Relaxed structures: Pm-3m YMg(110) on Fm-3m TiC(100)

4 cells of YMg(110) on 9 of TiC(100), with [1-1-2] along [011]; the film is strained by +4.5% and −1.5% in the plane and −0.2% along its normal. The learned potential PET-MAD placed the film on the substrate, for up to three pairs of terminations. DFT then relaxed up to 6 Å on each side of the interface, with the rest of the substrate held and the rest of the film rigid, and the same atoms of each slab alone.

The interface (54 C, 20 Mg, 54 Ti and 20 Y atoms), relaxed in r2SCAN+rVV10:
148
Lattice="-9.1767 0 0 -3.0589 -9.1767 0 0 0 38.4" pbc="T T F"
C -9.178 -6.118 7.256
C -6.119 -6.118 7.256
C -3.06 -6.118 7.256
C -9.178 -3.059 7.256
C -6.119 -3.059 7.256
C -3.06 -3.059 7.256
C -6.119 0 7.256
C -3.06 0 7.256
C -0.001 0 7.256
Ti -10.708 -7.647 7.356
Ti -7.649 -7.647 7.356
Ti -4.59 -7.647 7.356
Ti -7.649 -4.588 7.356
Ti -4.59 -4.588 7.356
Ti -1.531 -4.588 7.356
Ti -7.649 -1.529 7.356
Ti -4.59 -1.529 7.356
Ti -1.531 -1.529 7.356
Ti -9.178 -9.175 9.445
Ti -6.119 -9.175 9.445
Ti -3.06 -9.175 9.445
C -10.708 -7.648 9.429
C -7.649 -7.648 9.429
C -4.59 -7.648 9.429
Ti -9.178 -6.116 9.445
Ti -6.119 -6.116 9.445
Ti -3.06 -6.116 9.445
C -7.649 -4.589 9.429
C -4.59 -4.589 9.429
C -1.531 -4.589 9.429
Ti -9.178 -3.057 9.445
Ti -6.119 -3.057 9.445
Ti -3.06 -3.057 9.445
C -7.649 -1.53 9.429
C -4.59 -1.53 9.429
C -1.531 -1.53 9.429
Ti -10.707 -7.645 11.59
Ti -7.648 -7.645 11.59
Ti -4.589 -7.645 11.59
C -9.177 -6.119 11.582
C -6.118 -6.119 11.582
C -3.059 -6.119 11.582
Ti -7.648 -4.586 11.59
Ti -4.589 -4.586 11.59
Ti -1.53 -4.586 11.59
C -9.177 -3.06 11.582
C -6.118 -3.06 11.582
C -3.059 -3.06 11.582
Ti -7.648 -1.527 11.59
Ti -4.589 -1.527 11.59
Ti -1.53 -1.527 11.59
C -6.118 -0.001 11.582
C -3.059 -0.001 11.582
C 0 -0.001 11.582
Ti -9.175 -9.173 13.733
Ti -9.171 -6.117 13.734
Ti -6.118 -6.117 13.737
Ti -3.066 -6.117 13.735
Ti -9.177 -3.055 13.734
Ti -6.117 -3.056 13.742
Ti -3.062 -3.061 13.733
Ti -3.06 -0.001 13.742
Ti -0.001 -0.003 13.733
C -10.705 -7.647 13.765
C -7.649 -7.645 13.756
C -4.59 -7.643 13.76
C -7.647 -4.59 13.761
C -4.588 -4.589 13.757
C -1.531 -4.587 13.766
C -7.65 -1.528 13.759
C -4.589 -1.529 13.756
C -1.528 -1.529 13.758
C -9.175 -9.167 15.923
C -3.063 -9.174 15.925
Ti -4.593 -7.655 15.877
Ti -10.706 -7.64 15.861
Ti -7.641 -7.644 15.876
C -9.187 -6.11 15.939
C -6.118 -6.117 15.93
C -3.05 -6.125 15.94
Ti -7.643 -4.578 15.877
Ti -4.594 -4.59 15.877
Ti -1.531 -4.596 15.861
C -9.173 -3.062 15.927
C -6.121 -3.053 15.934
C -3.061 -3.068 15.925
Ti -7.641 -1.523 15.874
Ti -4.588 -1.529 15.877
Ti -1.536 -1.535 15.874
C -3.057 -0.004 15.932
Ti -9.152 -9.153 17.953
Ti -9.166 -6.095 17.983
Ti -6.117 -6.116 17.973
Ti -3.07 -6.144 17.987
Ti -9.161 -3.051 17.955
Ti -3.083 -3.081 17.956
Ti -6.119 -3.032 18.004
Ti -3.058 -0.022 18.003
Ti -0.019 -0.009 17.952
C -4.601 -7.652 18.134
C -7.642 -7.639 18.149
C -7.635 -4.583 18.144
C -4.588 -1.529 18.09
C -4.593 -4.595 18.151
C -7.649 -1.51 18.179
C -1.531 -1.546 18.171
C -10.695 -7.66 18.288
C -1.541 -4.578 18.288
Mg -4.511 -8.09 20.345
Mg -4.592 -1.512 20.316
Mg -10.701 -6.051 20.386
Mg -7.723 -4.096 20.351
Y -7.68 -7.418 20.525
Y -4.559 -4.776 20.529
Y -1.518 -2.431 20.504
Y -7.654 -0.54 20.5
Y -3.049 -7.188 23.121
Mg -6.123 -6.085 23.087
Y -9.187 -4.97 23.128
Y -6.135 -2.669 23.07
Y -3.046 -0.322 23.07
Mg -9.216 -8.413 23.171
Mg -3.02 -3.753 23.162
Mg -9.176 -1.489 23.218
Mg -4.591 -8.374 25.765
Y -7.65 -7.227 25.765
Mg -10.709 -6.08 25.765
Y -4.591 -4.933 25.765
Mg -7.65 -3.786 25.765
Y -1.532 -2.639 25.765
Mg -4.591 -1.492 25.765
Y -7.65 -0.345 25.765
Mg -9.178 -8.376 28.383
Mg -6.119 -6.082 28.383
Mg -3.06 -3.788 28.383
Mg -9.178 -1.494 28.383
Y -3.065 -7.233 28.472
Y -9.182 -4.939 28.472
Y -6.124 -2.644 28.472
Y -3.065 -0.35 28.472
Y -7.645 -7.243 30.954
Y -4.586 -4.949 30.954
Y -1.527 -2.655 30.954
Y -7.645 -0.36 30.954
Mg -4.582 -8.389 31.131
Mg -10.7 -6.095 31.131
Mg -7.641 -3.801 31.131
Mg -4.582 -1.507 31.131

The strained slab of Pm-3m YMg(110) alone (20 Mg and 20 Y atoms), relaxed in r2SCAN+rVV10:
40
Lattice="-9.1767 0 0 -3.0589 -9.1767 0 0 0 24" pbc="T T F"
Mg -4.582 -8.377 6.629
Mg -10.702 -6.085 6.627
Mg -7.638 -3.786 6.626
Mg -4.583 -1.496 6.626
Y -7.645 -7.231 6.815
Y -4.585 -4.936 6.82
Y -1.525 -2.642 6.819
Y -7.645 -0.348 6.819
Y -3.062 -7.221 9.29
Y -9.18 -4.927 9.288
Y -6.122 -2.634 9.289
Y -3.064 -0.339 9.288
Mg -9.178 -8.365 9.397
Mg -6.12 -6.072 9.396
Mg -3.059 -3.777 9.398
Mg -9.177 -1.484 9.397
Mg -4.592 -8.362 12.008
Y -7.651 -7.215 12.008
Mg -10.71 -6.068 12.008
Y -4.592 -4.921 12.008
Mg -7.651 -3.774 12.008
Y -1.533 -2.627 12.008
Mg -4.592 -1.48 12.008
Y -7.651 -0.332 12.008
Mg -9.178 -8.364 14.626
Mg -6.12 -6.07 14.626
Mg -3.061 -3.776 14.626
Mg -9.178 -1.481 14.626
Y -3.066 -7.221 14.715
Y -9.183 -4.926 14.715
Y -6.125 -2.632 14.715
Y -3.066 -0.338 14.715
Y -7.646 -7.231 17.197
Y -4.587 -4.936 17.197
Y -1.528 -2.642 17.197
Y -7.646 -0.348 17.197
Mg -4.583 -8.377 17.374
Mg -10.701 -6.083 17.374
Mg -7.642 -3.788 17.374
Mg -4.583 -1.494 17.374
